Relaxed point defects in Tl3Pd5 (C2/c)

Each is one defect in a periodic cell, named by the atoms that it adds and removes. Nearby atoms may have rearranged, and its site needn't be the most stable one. Unless it was free, the lattice is the bulk crystal's, which may come from another functional.

One Pd vacancy (Pd39Tl24), relaxed in r2SCAN:
63
Lattice="4.4983 7.7089 -5.6731 4.4983 -7.7089 -5.6731 0.0886 0 -17.1046" pbc="T T T"
Pd 7.955 -1.889 -25.601
Pd 7.954 0.662 -24.188
Pd 7.925 -1.926 -22.755
Pd 5.705 1.895 -22.769
Tl 5.689 -3.405 -21.351
Pd 5.724 -0.665 -21.353
Tl 3.469 0.913 -21.355
Tl 8.202 0.508 -21.326
Tl 5.427 4.355 -21.34
Pd 3.491 -1.893 -19.947
Pd 5.71 1.915 -19.921
Tl 3.158 -4.325 -18.519
Pd 5.646 -3.224 -18.496
Tl 1.225 -0.93 -18.525
Tl 5.932 -0.51 -18.473
Pd 3.475 0.65 -18.506
Tl 3.175 3.356 -18.469
Pd 5.647 4.498 -18.473
Pd 5.672 -5.738 -17.075
Pd 3.46 -1.883 -17.067
Pd 1.218 1.876 -17.099
Pd 5.691 1.959 -17.075
Pd 3.411 -4.479 -15.663
Pd 1.246 -0.634 -15.677
Tl 5.669 -2.92 -15.64
Tl 7.643 0.494 -15.63
Tl 3.605 0.757 -15.648
Tl 5.51 4.597 -15.642
Pd 5.667 -5.743 -14.216
Pd 3.404 -1.956 -14.243
Pd 1.209 1.92 -14.244
Pd 5.665 1.971 -14.221
Pd 3.412 5.753 -14.226
Tl 3.424 -4.75 -12.813
Pd 5.675 -3.193 -12.796
Tl 1.444 -0.499 -12.803
Tl 5.337 -0.487 -12.82
Pd 7.848 0.617 -12.765
Tl 3.422 2.959 -12.848
Pd 5.691 4.497 -12.808
Pd 5.639 -5.784 -11.364
Pd 3.381 -1.981 -11.37
Pd 5.635 1.917 -11.373
Pd 3.422 5.749 -11.382
Pd 7.878 -1.897 -11.349
Pd 3.408 -4.486 -9.955
Tl 3.115 0.486 -9.964
Pd 3.433 3.212 -9.974
Tl 5.906 -3.365 -9.932
Pd 5.593 -0.655 -9.947
Tl 7.866 0.905 -9.927
Tl 5.937 4.338 -9.942
Pd 3.367 -1.946 -8.54
Pd 5.62 1.884 -8.522
Pd 3.405 5.776 -8.53
Tl 3.679 -4.356 -7.078
Tl 5.614 -0.934 -7.102
Tl 0.893 -0.503 -7.131
Pd 3.367 0.631 -7.095
Tl 3.652 3.352 -7.104
Pd 3.403 -1.91 -5.667
Pd 1.132 -0.656 -4.262
Pd 1.124 1.884 -2.843
